Relaxed point defects in InSe3 (P1)

Each is one defect in a periodic cell, named by the atoms that it adds and removes. Nearby atoms may have rearranged, and its site needn't be the most stable one. Unless it was free, the lattice is the bulk crystal's, which may come from another functional.

Cd in place of one In atom (CdIn11Se36, charge -1), relaxed in r2SCAN+rVV10:
48
Lattice="6.3983 -2.7852 -8.3668 9.6523 6.7758 -0.0013 8.432 -4.0662 8.2711" pbc="T T T"
Se 8.515 -1.047 -7.886
Se 16.037 2.113 -6.601
Se 11.961 2.199 -6.591
Se 8.608 -1.091 -5.505
Se 12.642 -1.097 -5.504
In 8.403 -3.65 -5.239
In 14.083 3.141 -5.198
Se 12.028 -4.435 -2.795
Se 13.568 2.371 -2.768
Se 17.654 2.366 -2.785
Se 9.498 2.36 -2.727
Se 7.821 -0.551 -2.53
Se 11.895 -0.576 -2.526
Se 15.95 -0.607 -2.534
Se 3.751 -0.548 -2.528
Se 6.52 -2.56 -2.387
Se 10.564 -2.565 -2.395
Se 14.636 -2.605 -2.398
Se 12.098 4.233 -2.364
In 8.214 0.044 -0.063
In 12.307 0.002 -0.055
In 16.394 -0.003 -0.069
In 20.49 0.029 -0.118
In 4.102 0.12 -0.062
Se 12.86 -5.16 0.36
Se 14.347 1.635 0.445
Se 18.419 1.62 0.416
Se 10.274 1.643 0.479
Se 6.2 1.692 0.48
Se 4.066 -1.813 1.701
Se 8.149 -1.848 1.729
Se 12.26 -1.866 1.754
Se 16.317 -1.861 1.758
Se 12.87 -5.14 2.742
Se 14.33 1.701 2.836
Se 18.381 1.694 2.832
Se 10.283 1.655 2.863
In 6.112 -0.875 3.148
In 18.428 -0.865 3.144
In 10.227 -0.903 3.17
In 14.33 -0.854 3.193
Se 9.695 -1.69 5.578
Se 13.761 -1.674 5.583
Se 17.729 2.141 5.7
Se 13.598 2.184 5.79
Se 16.449 0.155 5.909
Se 12.294 0.19 5.962
Cd 8.541 -4.042 8.205

Cd in place of one In atom (CdIn11Se36, charge +1), loosely relaxed in r2SCAN+rVV10:
48
Lattice="6.3983 -2.7852 -8.3668 9.6523 6.7758 -0.0013 8.432 -4.0662 8.2711" pbc="T T T"
Se 8.447 -1.083 -7.773
Se 11.937 1.937 -6.952
Se 16.04 2.262 -6.488
Se 12.571 -1.053 -5.472
Se 8.327 -0.961 -5.387
In 13.78 2.764 -5.301
In 8.444 -3.508 -4.949
Se 13.409 2.457 -2.778
Se 9.614 2.473 -2.715
Se 12.065 -4.401 -2.644
Se 15.976 -0.52 -2.635
Se 17.438 2.442 -2.581
Se 11.836 -0.541 -2.53
Se 11.989 4.41 -2.507
Se 14.722 -2.53 -2.375
Se 3.836 -0.454 -2.383
Se 7.743 -0.505 -2.448
Se 10.577 -2.549 -2.31
Se 6.31 -2.421 -2.327
In 20.428 -0.171 -0.368
In 16.417 0.034 -0.162
In 12.318 0.104 -0.074
In 14.818 -6.724 -0.033
In 8.246 -0.011 0.024
In 4.054 -0.014 0.136
Se 12.603 -5.131 0.447
Se 14.422 1.711 0.377
Se 18.555 1.676 0.373
Se 6.157 1.553 0.512
Se 10.248 1.694 0.456
Se 16.253 -1.915 1.514
Se 12.25 -1.789 1.732
Se 8.18 -1.859 1.871
Se 4.011 -1.809 2.008
Se 19.104 1.397 2.693
Se 14.68 1.669 2.742
Se 11.949 -5.368 2.755
Se 10.348 1.754 2.845
Cd 18.4 -1.388 2.988
In 14.4 -0.898 3.066
In 10.282 -0.801 3.217
In 6.2 -0.822 3.3
Se 13.982 -1.602 5.517
Se 13.678 2.265 5.527
Se 9.807 -1.588 5.638
Se 12.454 0.212 5.8
Se 17.835 2.279 5.836
Se 16.546 0.24 5.859

Cd in place of one In atom (CdIn11Se36, atomic moments summing to 0.7 μB), loosely relaxed in r2SCAN+rVV10:
48
Lattice="6.3983 -2.7852 -8.3668 9.6523 6.7758 -0.0013 8.432 -4.0662 8.2711" pbc="T T T"
Se 8.444 -1.056 -7.892
Se 16.011 2.033 -6.692
Se 11.966 2.222 -6.665
Se 8.242 -1.147 -5.551
Se 12.456 -1.035 -5.471
In 14.077 3.022 -5.252
In 17.997 3.009 -5.262
Se 9.567 2.368 -2.755
Se 13.616 2.381 -2.788
Se 17.617 2.36 -2.785
Se 11.939 -4.411 -2.732
Se 11.837 -0.57 -2.492
Se 15.921 -0.612 -2.544
Se 3.804 -0.526 -2.513
Se 14.638 -2.622 -2.373
Se 6.506 -2.544 -2.374
Se 10.452 -2.526 -2.384
Se 7.878 -0.57 -2.43
Se 12.147 4.245 -2.403
In 20.514 0.062 -0.176
In 16.414 0.031 -0.095
In 12.311 -0.016 -0.028
In 4.091 0.098 -0.037
In 8.186 0.052 0.04
Se 12.921 -5.128 0.359
Se 14.349 1.642 0.429
Se 18.46 1.664 0.378
Se 10.274 1.623 0.5
Se 6.147 1.708 0.512
Se 16.344 -1.828 1.737
Se 12.267 -1.863 1.802
Se 4.061 -1.796 1.75
Se 8.116 -1.812 1.845
Se 13.099 -5.211 2.707
Se 14.384 1.717 2.816
Se 18.527 1.705 2.785
Se 10.266 1.68 2.889
In 18.449 -0.864 3.114
In 10.259 -0.875 3.227
In 6.097 -0.818 3.245
In 14.361 -0.838 3.2
Se 9.714 -1.693 5.62
Se 13.814 -1.668 5.593
Se 17.77 2.147 5.611
Se 13.623 2.192 5.748
Se 16.501 0.149 5.848
Se 12.346 0.186 5.977
Cd 18.18 2.645 8.114
